Relaxed crystal structures

Li2Ti4O9 (P-3c1), relaxed in HSE06:
{"group": "P-3c1", "cell": {"a": 5.01, "c": 13.79}, "sites": [["Li", "4c", 0, 0, 0.1444], ["Ti", "4d", "1/3", "2/3", 0.0249], ["Ti", "4d", "1/3", "2/3", 0.3122], ["O", "6f", 0.3427, 0, 0.25], ["O", "12g", 0.0255, 0.3857, 0.9188]]}

Cd4Ta2O9 (P-3c1), relaxed in HSE06:
{"group": "P-3c1", "cell": {"a": 5.551, "c": 14.658}, "sites": [["Cd", "4d", "1/3", "2/3", 0.0217], ["Cd", "4d", "1/3", "2/3", 0.301], ["Ta", "4c", 0, 0, 0.1442], ["O", "6f", 0.262, 0, 0.25], ["O", "12g", 0.0291, 0.322, 0.9117]]}
